Relaxed structures from a DFT study of CHC adsorbed on Rh(111) precovered with 6.0 CH3C per nm²

They can include metastable forms and reference structures, such as a clean host or a free molecule. Learned potentials proposed many of the starting structures, and made any amorphous part.

A slab (C14H19Rh64), relaxed in rev-vdW-DF2 with the first 32 atoms held:
97
Lattice="10.7803 0 0 -5.3901 9.336 0 0 0 22.5" pbc="T T F"
Rh 0 1.556 6
Rh 2.695 1.556 6
Rh 5.39 1.556 6
Rh 8.085 1.556 6
Rh -1.347 3.89 6
Rh 1.347 3.89 6
Rh 4.043 3.89 6
Rh 6.738 3.89 6
Rh -2.695 6.224 6
Rh 0 6.224 6
Rh 2.695 6.224 6
Rh 5.39 6.224 6
Rh -4.043 8.558 6
Rh -1.348 8.558 6
Rh 1.348 8.558 6
Rh 4.043 8.558 6
Rh 1.347 0.778 8.2
Rh 4.043 0.778 8.2
Rh 6.738 0.778 8.2
Rh 9.433 0.778 8.2
Rh 0 3.112 8.2
Rh 2.695 3.112 8.2
Rh 5.39 3.112 8.2
Rh 8.085 3.112 8.2
Rh -1.347 5.446 8.2
Rh 1.347 5.446 8.2
Rh 4.043 5.446 8.2
Rh 6.738 5.446 8.2
Rh -2.695 7.78 8.2
Rh 0 7.78 8.2
Rh 2.695 7.78 8.2
Rh 5.39 7.78 8.2
Rh 6.743 2.333 10.34
Rh 1.346 7.002 10.342
Rh 2.703 0.004 10.375
Rh 5.386 0.002 10.382
Rh -1.34 2.336 10.366
Rh 1.359 2.314 10.404
Rh 4.042 2.344 10.351
Rh 0.004 4.657 10.373
Rh 2.698 4.677 10.369
Rh 5.383 4.676 10.382
Rh 8.072 4.676 10.365
Rh -4.049 7.018 10.401
Rh -1.348 7.012 10.356
Rh 4.036 6.993 10.391
Rh 2.709 9.334 10.355
Rh 5.391 9.326 10.358
Rh -0.11 6.183 12.534
Rh 1.388 8.651 12.527
Rh 2.781 1.508 12.613
Rh 5.393 1.613 12.594
Rh 8.054 1.585 12.623
Rh -1.299 3.86 12.621
Rh 3.977 3.892 12.616
Rh -2.729 6.162 12.619
Rh 4.058 8.561 12.574
Rh -0.03 1.556 12.749
Rh 1.333 3.842 12.725
Rh 6.728 3.906 12.714
Rh 5.407 6.205 12.654
Rh 2.649 6.243 12.801
Rh -1.287 8.514 12.769
Rh -4.033 8.589 12.806
C 1.176 7.2 13.807
C 6.716 2.281 13.896
C 6.74 5.49 13.94
C 2.806 0.067 13.962
C -0.067 3.133 13.976
C 2.738 4.602 13.95
C 5.242 9.279 13.953
C -0.13 7.41 14.236
H -0.566 7.284 15.234
C 2.924 0.258 15.436
C 6.643 2.127 15.377
C 2.87 4.571 15.433
C 6.827 5.595 15.423
C 4.944 9.145 15.409
C -0.22 3.245 15.451
H 9.329 0.21 15.622
H 6.663 1.058 15.65
H 3.946 0.583 15.69
H 3.774 5.122 15.742
H 6.815 6.653 15.736
H 4.95 8.08 15.7
H 2.224 1.03 15.795
H 5.71 2.57 15.769
H -1.137 2.733 15.784
H 2.952 3.533 15.8
H -0.285 4.305 15.754
H 7.763 5.139 15.79
H 7.491 2.629 15.875
H 2.004 5.053 15.917
H 5.983 5.081 15.913
H 0.278 0.345 16.042
H 0.633 2.79 15.983
H -2.677 8.657 15.983

A slab (C14H19Rh64), relaxed in rev-vdW-DF2 with the first 32 atoms held:
97
Lattice="10.7803 0 0 -5.3901 9.336 0 0 0 22.5" pbc="T T F"
Rh 0 1.556 6
Rh 2.695 1.556 6
Rh 5.39 1.556 6
Rh 8.085 1.556 6
Rh -1.347 3.89 6
Rh 1.347 3.89 6
Rh 4.043 3.89 6
Rh 6.738 3.89 6
Rh -2.695 6.224 6
Rh 0 6.224 6
Rh 2.695 6.224 6
Rh 5.39 6.224 6
Rh -4.043 8.558 6
Rh -1.348 8.558 6
Rh 1.348 8.558 6
Rh 4.043 8.558 6
Rh 1.347 0.778 8.2
Rh 4.043 0.778 8.2
Rh 6.738 0.778 8.2
Rh 9.433 0.778 8.2
Rh 0 3.112 8.2
Rh 2.695 3.112 8.2
Rh 5.39 3.112 8.2
Rh 8.085 3.112 8.2
Rh -1.347 5.446 8.2
Rh 1.347 5.446 8.2
Rh 4.043 5.446 8.2
Rh 6.738 5.446 8.2
Rh -2.695 7.78 8.2
Rh 0 7.78 8.2
Rh 2.695 7.78 8.2
Rh 5.39 7.78 8.2
Rh 8.094 0.009 10.339
Rh 6.74 2.334 10.349
Rh 1.343 7.014 10.348
Rh 0.008 0.001 10.35
Rh 2.7 0.002 10.389
Rh 1.336 2.338 10.365
Rh 4.042 2.316 10.366
Rh -1.353 2.35 10.412
Rh 0.004 4.67 10.383
Rh 2.704 4.675 10.358
Rh 5.384 4.662 10.363
Rh 8.084 4.661 10.364
Rh -4.04 7.012 10.358
Rh -1.346 7.001 10.351
Rh 4.052 7.009 10.382
Rh -0.006 9.322 10.414
Rh -2.82 6.164 12.521
Rh 8.031 1.547 12.595
Rh 2.757 1.556 12.634
Rh 1.342 3.812 12.615
Rh 3.977 3.918 12.622
Rh 6.72 3.853 12.633
Rh 0.088 6.243 12.641
Rh 5.369 6.194 12.641
Rh 1.425 8.547 12.6
Rh -4.09 8.556 12.606
Rh 4.039 8.62 12.608
Rh 5.37 1.535 12.716
Rh -0.009 1.59 12.722
Rh 2.747 6.219 12.697
Rh -1.391 8.53 12.829
Rh -1.326 3.963 12.859
C 6.781 2.338 13.898
C 4.104 5.39 13.932
C -1.425 6.812 13.859
C 1.435 7.077 13.899
C 5.376 9.288 13.888
C 3.997 0.813 13.984
C 0.088 3.13 13.991
C -1.844 5.556 14.271
H -2.207 5.23 15.253
C 6.952 2.352 15.379
C 4.185 5.29 15.416
C 1.359 7.204 15.38
C 5.341 9.138 15.371
C 3.877 0.899 15.466
C 0.263 3.205 15.468
H 5.422 8.074 15.649
H 7.868 2.903 15.652
H 5.141 4.83 15.715
H 0.429 7.719 15.671
H 9.789 0.205 15.784
H 0.788 0.34 15.845
H 2.988 0.343 15.809
H 7.042 1.322 15.769
H 3.787 1.949 15.796
H 1.2 2.711 15.778
H 0.3 4.258 15.796
H 3.36 4.672 15.814
H 2.218 7.783 15.759
H 6.095 2.833 15.88
H 1.37 6.214 15.868
H 4.124 6.284 15.888
H 4.759 0.457 15.96
H -0.574 2.714 15.995

A slab (C14H19Rh64), relaxed in rev-vdW-DF2 with the first 32 atoms held:
97
Lattice="10.7803 0 0 -5.3901 9.336 0 0 0 22.5" pbc="T T F"
Rh 0 1.556 6
Rh 2.695 1.556 6
Rh 5.39 1.556 6
Rh 8.085 1.556 6
Rh -1.347 3.89 6
Rh 1.347 3.89 6
Rh 4.043 3.89 6
Rh 6.738 3.89 6
Rh -2.695 6.224 6
Rh 0 6.224 6
Rh 2.695 6.224 6
Rh 5.39 6.224 6
Rh -4.043 8.558 6
Rh -1.348 8.558 6
Rh 1.348 8.558 6
Rh 4.043 8.558 6
Rh 1.347 0.778 8.2
Rh 4.043 0.778 8.2
Rh 6.738 0.778 8.2
Rh 9.433 0.778 8.2
Rh 0 3.112 8.2
Rh 2.695 3.112 8.2
Rh 5.39 3.112 8.2
Rh 8.085 3.112 8.2
Rh -1.347 5.446 8.2
Rh 1.347 5.446 8.2
Rh 4.043 5.446 8.2
Rh 6.738 5.446 8.2
Rh -2.695 7.78 8.2
Rh 0 7.78 8.2
Rh 2.695 7.78 8.2
Rh 5.39 7.78 8.2
Rh 4.041 2.347 10.35
Rh 6.74 2.331 10.349
Rh -5.37 9.319 10.349
Rh 5.387 0.002 10.377
Rh -1.343 2.335 10.354
Rh 1.353 2.326 10.391
Rh 0.003 4.664 10.375
Rh 2.704 4.68 10.377
Rh 5.375 4.67 10.393
Rh 8.064 4.671 10.362
Rh -1.346 7.01 10.361
Rh 1.354 7.003 10.357
Rh 4.034 7.005 10.385
Rh 6.736 6.997 10.387
Rh -2.685 9.331 10.368
Rh 2.701 9.322 10.356
Rh -0.111 6.194 12.541
Rh 1.361 8.651 12.528
Rh 2.75 1.521 12.631
Rh -0.028 1.556 12.639
Rh 5.381 1.609 12.592
Rh 8.076 1.566 12.642
Rh -1.311 3.871 12.615
Rh 3.957 3.879 12.604
Rh -2.738 6.153 12.619
Rh -4.032 8.59 12.625
Rh 4.08 8.607 12.596
Rh 1.316 3.843 12.731
Rh 6.719 3.901 12.71
Rh 5.403 6.245 12.755
Rh -1.308 8.525 12.785
Rh 2.659 6.256 12.983
C 1.074 7.231 13.841
C 2.656 0.021 13.909
C 6.709 2.259 13.889
C -0.098 3.047 13.934
C 2.711 4.484 13.995
C 6.79 5.449 13.974
C 4.166 7.213 13.983
C -0.24 7.424 14.255
H -0.69 7.25 15.239
C 2.579 0.096 15.397
C 6.609 2.081 15.367
C -0.256 3.02 15.414
C 4.214 7.542 15.438
C 2.862 4.263 15.46
C 6.961 5.49 15.451
H 6.604 1.006 15.617
H 1.629 0.555 15.717
H -1.165 2.46 15.687
H 2.767 3.191 15.7
H -2.873 5.002 15.742
H 3.325 8.133 15.718
H 5.112 8.14 15.665
H 3.416 0.693 15.8
H 5.676 2.53 15.751
H -0.337 4.044 15.82
H 3.857 4.594 15.8
H 6.981 6.529 15.816
H -2.75 8.425 15.846
H 0.601 2.528 15.903
H 7.457 2.555 15.89
H 2.102 4.823 16.032
H 6.136 4.967 15.966
H 4.232 6.638 16.068

A slab (C14H19Rh64), relaxed in rev-vdW-DF2 with the first 32 atoms held:
97
Lattice="10.7803 0 0 -5.3901 9.336 0 0 0 22.5" pbc="T T F"
Rh 0 1.556 6
Rh 2.695 1.556 6
Rh 5.39 1.556 6
Rh 8.085 1.556 6
Rh -1.347 3.89 6
Rh 1.347 3.89 6
Rh 4.043 3.89 6
Rh 6.738 3.89 6
Rh -2.695 6.224 6
Rh 0 6.224 6
Rh 2.695 6.224 6
Rh 5.39 6.224 6
Rh -4.043 8.558 6
Rh -1.348 8.558 6
Rh 1.348 8.558 6
Rh 4.043 8.558 6
Rh 1.347 0.778 8.2
Rh 4.043 0.778 8.2
Rh 6.738 0.778 8.2
Rh 9.433 0.778 8.2
Rh 0 3.112 8.2
Rh 2.695 3.112 8.2
Rh 5.39 3.112 8.2
Rh 8.085 3.112 8.2
Rh -1.347 5.446 8.2
Rh 1.347 5.446 8.2
Rh 4.043 5.446 8.2
Rh 6.738 5.446 8.2
Rh -2.695 7.78 8.2
Rh 0 7.78 8.2
Rh 2.695 7.78 8.2
Rh 5.39 7.78 8.2
Rh 5.401 0.004 10.323
Rh 4.046 2.344 10.346
Rh -1.35 7.013 10.336
Rh 2.692 0.002 10.392
Rh -1.346 2.33 10.363
Rh 1.341 2.326 10.37
Rh 6.74 2.336 10.379
Rh 0.01 4.693 10.371
Rh 2.686 4.666 10.383
Rh 5.377 4.668 10.356
Rh 8.085 4.663 10.362
Rh 1.355 7.005 10.412
Rh 4.045 7.002 10.366
Rh 6.73 7.009 10.361
Rh 2.693 9.322 10.358
Rh 5.388 9.322 10.422
Rh -2.779 6.189 12.535
Rh -1.273 8.609 12.53
Rh 0.065 1.536 12.637
Rh 5.345 1.562 12.609
Rh -1.353 3.823 12.602
Rh 4.063 3.881 12.612
Rh 6.755 3.883 12.631
Rh 1.279 3.953 12.631
Rh 5.362 6.207 12.587
Rh 1.346 8.647 12.582
Rh 2.674 1.589 12.72
Rh 8.094 1.587 12.708
Rh 2.668 6.185 12.745
Rh -0.045 6.248 12.819
Rh 4.012 8.538 12.791
Rh -3.97 8.551 12.852
C -1.528 7.175 13.845
C 7.966 0.04 13.94
C 4.097 2.383 13.893
C 8.099 3.209 13.921
C 4.116 6.88 13.946
C 1.309 0.854 13.996
C 1.298 5.385 13.991
C -2.844 7.364 14.258
H -3.294 7.19 15.243
C 7.706 0.022 15.407
C 4.232 2.428 15.376
C 8.188 3.39 15.397
C 4.364 6.717 15.408
C 1.171 0.946 15.475
C 1.252 5.244 15.473
H -2.51 4.463 15.64
H 4.635 5.67 15.626
H 6.901 0.734 15.651
H 5.128 3.005 15.66
H 5.198 7.363 15.731
H 1.984 8.36 15.736
H 0.256 0.424 15.806
H 4.326 1.409 15.792
H 1.1 1.998 15.798
H 3.355 2.907 15.843
H 9.077 2.873 15.8
H 0.363 4.662 15.77
H 7.298 2.989 15.912
H 2.151 4.731 15.855
H 8.605 0.301 15.985
H 2.034 0.482 15.984
H 1.182 6.232 15.961
H 3.483 6.972 16.017

A slab (C14H19Rh64), relaxed in rev-vdW-DF2 with the first 32 atoms held:
97
Lattice="10.7803 0 0 -5.3901 9.336 0 0 0 22.5" pbc="T T F"
Rh 0 1.556 6
Rh 2.695 1.556 6
Rh 5.39 1.556 6
Rh 8.085 1.556 6
Rh -1.347 3.89 6
Rh 1.347 3.89 6
Rh 4.043 3.89 6
Rh 6.738 3.89 6
Rh -2.695 6.224 6
Rh 0 6.224 6
Rh 2.695 6.224 6
Rh 5.39 6.224 6
Rh -4.043 8.558 6
Rh -1.348 8.558 6
Rh 1.348 8.558 6
Rh 4.043 8.558 6
Rh 1.347 0.778 8.2
Rh 4.043 0.778 8.2
Rh 6.738 0.778 8.2
Rh 9.433 0.778 8.2
Rh 0 3.112 8.2
Rh 2.695 3.112 8.2
Rh 5.39 3.112 8.2
Rh 8.085 3.112 8.2
Rh -1.347 5.446 8.2
Rh 1.347 5.446 8.2
Rh 4.043 5.446 8.2
Rh 6.738 5.446 8.2
Rh -2.695 7.78 8.2
Rh 0 7.78 8.2
Rh 2.695 7.78 8.2
Rh 5.39 7.78 8.2
Rh -0.003 0.004 10.339
Rh 8.091 0.009 10.346
Rh 1.365 2.338 10.338
Rh 5.378 -0.001 10.377
Rh -1.346 2.341 10.389
Rh 4.048 2.323 10.352
Rh 6.75 2.337 10.393
Rh 0.016 4.665 10.351
Rh 2.697 4.67 10.369
Rh 5.395 4.662 10.387
Rh 8.079 4.676 10.383
Rh -4.037 7.013 10.367
Rh -1.356 7.006 10.385
Rh 1.335 7.008 10.37
Rh 4.043 6.989 10.371
Rh -2.708 9.332 10.401
Rh 0.058 1.633 12.528
Rh 3.918 8.525 12.514
Rh 2.695 1.577 12.585
Rh 5.371 1.56 12.649
Rh 6.809 3.827 12.634
Rh 1.287 3.924 12.611
Rh 2.739 6.19 12.628
Rh -2.77 6.269 12.628
Rh 1.306 8.536 12.608
Rh -1.374 3.926 12.722
Rh 4.04 3.894 12.709
Rh -0.015 6.245 12.719
Rh 5.376 6.184 12.714
Rh -1.336 8.534 12.655
Rh 8.125 1.518 12.833
Rh -4.109 8.595 12.8
C 10.564 0.209 13.815
C 4.015 2.259 13.888
C 0.032 4.659 13.945
C 0.014 7.849 13.938
C 8.041 3.136 13.994
C 3.994 5.452 13.964
C -4.014 6.97 13.957
C 9.246 0.326 14.251
H 8.803 0.137 15.235
C 3.889 2.132 15.369
C 0.13 4.579 15.426
C 3.901 5.53 15.445
C -3.904 6.995 15.442
C 0.128 7.977 15.418
C 7.918 3.15 15.477
H 3.821 1.071 15.658
H 2.974 2.636 15.722
H -2.986 7.527 15.741
H 0.196 9.039 15.705
H 6.997 2.627 15.784
H 0.203 3.528 15.753
H 3.016 4.986 15.812
H 1.02 5.117 15.788
H 3.822 6.58 15.776
H 1.038 7.469 15.782
H 4.753 2.585 15.886
H 8.773 2.635 15.948
H 7.881 4.18 15.87
H -0.752 5.034 15.909
H 4.788 5.083 15.925
H 6.909 5.976 15.862
H -0.74 7.532 15.934
H 6.02 7.529 15.888
